Relaxed structures: Na2HgSe2

Films of Na2HgSe2 were cut with (100) or (110) faces. Each has the bulk's composition, and bare surfaces. Indices refer to the conventional cell of the ordered crystal (I4/mmm). The in-plane lattice was held at the bulk's, and all atoms relaxed.

Na2HgSe2 (I4/mmm), relaxed in HSE06 (VASP):
{"group": "I4/mmm", "cell": {"a": 4.263, "c": 16.522}, "sites": [["Hg", "2a", 0, 0, 0], ["Na", "4e", 0, 0, 0.334], ["Se", "4e", 0, 0, 0.1473]]}

Na2HgSe2 (I4/mmm), relaxed in LDA (SIESTA):
{"group": "I4/mmm", "cell": {"a": 4.117, "c": 16.129}, "sites": [["Hg", "2a", 0, 0, 0], ["Na", "4e", 0, 0, 0.3358], ["Se", "4e", 0, 0, 0.1517]]}

The (100) surface of Na2HgSe2 (I4/mmm), 10.6 Å film, relaxed in HSE06 (VASP):
25
Lattice="16.5244 0 0 0 4.2639 0 0 0 21.4528" pbc="T T F"
Hg 8.262 2.132 6.346
Se 5.848 2.132 6.464
Se 10.676 2.132 6.464
Na 3.192 2.132 6.869
Na 13.332 2.132 6.869
Na 5.849 0 8.475
Na 10.675 0 8.475
Hg 0 0 8.561
Se 2.432 0 8.584
Se 14.093 0 8.584
Na 2.897 2.132 10.726
Se 5.835 2.132 10.726
Hg 8.262 2.132 10.726
Se 10.689 2.132 10.726
Na 13.627 2.132 10.726
Hg 0 0 12.892
Se 2.432 0 12.869
Se 14.093 0 12.869
Na 5.849 0 12.978
Na 10.675 0 12.978
Na 3.192 2.132 14.584
Na 13.332 2.132 14.584
Se 5.848 2.132 14.989
Se 10.676 2.132 14.989
Hg 8.262 2.132 15.107

The (100) surface of Na2HgSe2 (I4/mmm), 10.6 Å film, relaxed in PBEsol (GPAW):
25
Lattice="16.2994 0 0 0 4.2236 0 0 0 21.4528" pbc="T T F"
Hg 8.15 2.112 6.4
Se 5.741 2.112 6.46
Se 10.559 2.112 6.46
Na 3.108 2.112 6.877
Na 13.192 2.112 6.877
Na 5.782 0 8.481
Na 10.517 0 8.481
Hg 0 0 8.597
Se 2.426 0 8.618
Se 13.873 0 8.618
Na 2.834 2.112 10.726
Se 5.727 2.112 10.726
Hg 8.15 2.112 10.726
Se 10.572 2.112 10.726
Na 13.466 2.112 10.726
Se 2.426 0 12.835
Se 13.873 0 12.835
Hg 0 0 12.856
Na 5.782 0 12.971
Na 10.517 0 12.971
Na 3.108 2.112 14.576
Na 13.192 2.112 14.576
Se 5.741 2.112 14.993
Se 10.559 2.112 14.993
Hg 8.15 2.112 15.053

The (100) surface of Na2HgSe2 (I4/mmm), 10.6 Å film, relaxed in r2SCAN (VASP):
25
Lattice="16.3677 0 0 0 4.2356 0 0 0 21.4528" pbc="T T F"
Se 5.768 2.118 6.449
Hg 8.184 2.118 6.377
Se 10.6 2.118 6.449
Na 3.141 2.118 6.867
Na 13.227 2.118 6.867
Na 5.795 0 8.465
Na 10.573 0 8.465
Hg 0 0 8.597
Se 2.434 0 8.605
Se 13.934 0 8.605
Na 2.862 2.118 10.726
Se 5.755 2.118 10.726
Hg 8.184 2.118 10.726
Se 10.613 2.118 10.726
Na 13.506 2.118 10.726
Se 2.434 0 12.848
Se 13.934 0 12.848
Hg 0 0 12.855
Na 5.795 0 12.988
Na 10.573 0 12.988
Na 3.141 2.118 14.586
Na 13.227 2.118 14.586
Se 5.768 2.118 15.004
Se 10.6 2.118 15.004
Hg 8.184 2.118 15.076

The (100) surface of Na2HgSe2 (I4/mmm), 10.6 Å film, relaxed in LDA (SIESTA):
25
Lattice="16.1321 0 0 0 4.1164 0 0 0 21.4528" pbc="T T F"
Se 5.639 2.058 6.56
Hg 8.066 2.058 6.574
Se 10.494 2.058 6.56
Na 3.035 2.058 6.939
Na 13.098 2.058 6.939
Na 5.666 0 8.567
Na 10.466 0 8.567
Se 2.446 0 8.683
Se 13.686 0 8.683
Hg 0 0 8.765
Na 2.797 2.058 10.726
Se 5.625 2.058 10.726
Hg 8.066 2.058 10.726
Se 10.507 2.058 10.726
Na 13.335 2.058 10.726
Hg 0 0 12.688
Se 2.446 0 12.769
Se 13.686 0 12.769
Na 5.666 0 12.886
Na 10.466 0 12.886
Na 3.035 2.058 14.514
Na 13.098 2.058 14.514
Se 5.639 2.058 14.893
Hg 8.066 2.058 14.878
Se 10.494 2.058 14.893

The (110) surface of Na2HgSe2 (I4/mmm), 9.0 Å film, relaxed in HSE06 (VASP):
15
Lattice="6.03 0 0 -3.015 8.2622 0 0 0 18.977" pbc="T T F"
Hg 3.015 0 6.369
Se 3.015 2.434 6.397
Se 0 5.828 6.397
Na 0 2.841 6.589
Na 3.015 5.421 6.589
Hg 0 0 9.489
Se 0 2.438 9.489
Na 3.015 2.669 9.489
Na 0 5.593 9.489
Se 3.015 5.824 9.489
Na 0 2.841 12.388
Na 3.015 5.421 12.388
Hg 3.015 0 12.608
Se 3.015 2.434 12.58
Se 0 5.828 12.58

The (110) surface of Na2HgSe2 (I4/mmm), 9.0 Å film, relaxed in PBEsol (GPAW):
15
Lattice="5.9731 0 0 -2.9865 8.1497 0 0 0 18.977" pbc="T T F"
Hg 2.987 0 6.439
Se 2.987 2.428 6.43
Se 0 5.722 6.43
Na 0 2.761 6.602
Na 2.987 5.389 6.602
Hg 0 0 9.489
Se 0 2.433 9.489
Na 2.987 2.614 9.489
Na 0 5.536 9.489
Se 2.987 5.716 9.489
Na 0 2.761 12.375
Na 2.987 5.389 12.375
Hg 2.987 0 12.538
Se 2.987 2.428 12.547
Se 0 5.722 12.547

The (110) surface of Na2HgSe2 (I4/mmm), 9.0 Å film, relaxed in r2SCAN (VASP):
15
Lattice="5.9901 0 0 -2.9951 8.1839 0 0 0 18.977" pbc="T T F"
Hg 2.995 0 6.45
Se 2.995 2.436 6.421
Se 0 5.748 6.421
Na 0 2.809 6.599
Na 2.995 5.375 6.599
Hg 0 0 9.489
Se 0 2.441 9.489
Na 2.995 2.662 9.489
Na 0 5.521 9.489
Se 2.995 5.743 9.489
Na 0 2.809 12.378
Na 2.995 5.375 12.378
Hg 2.995 0 12.527
Se 2.995 2.436 12.556
Se 0 5.748 12.556

The (110) surface of Na2HgSe2 (I4/mmm), 9.0 Å film, relaxed in LDA (SIESTA):
15
Lattice="5.8215 0 0 -2.9108 8.0661 0 0 0 18.977" pbc="T T F"
Se 2.911 2.444 6.522
Se 0 5.622 6.522
Hg 2.911 0 6.653
Na 0 2.713 6.658
Na 2.911 5.353 6.658
Hg 0 0 9.489
Se 0 2.448 9.489
Na 2.911 2.624 9.489
Na 0 5.442 9.489
Se 2.911 5.618 9.489
Hg 2.911 0 12.324
Na 0 2.713 12.319
Na 2.911 5.353 12.319
Se 2.911 2.444 12.455
Se 0 5.622 12.455
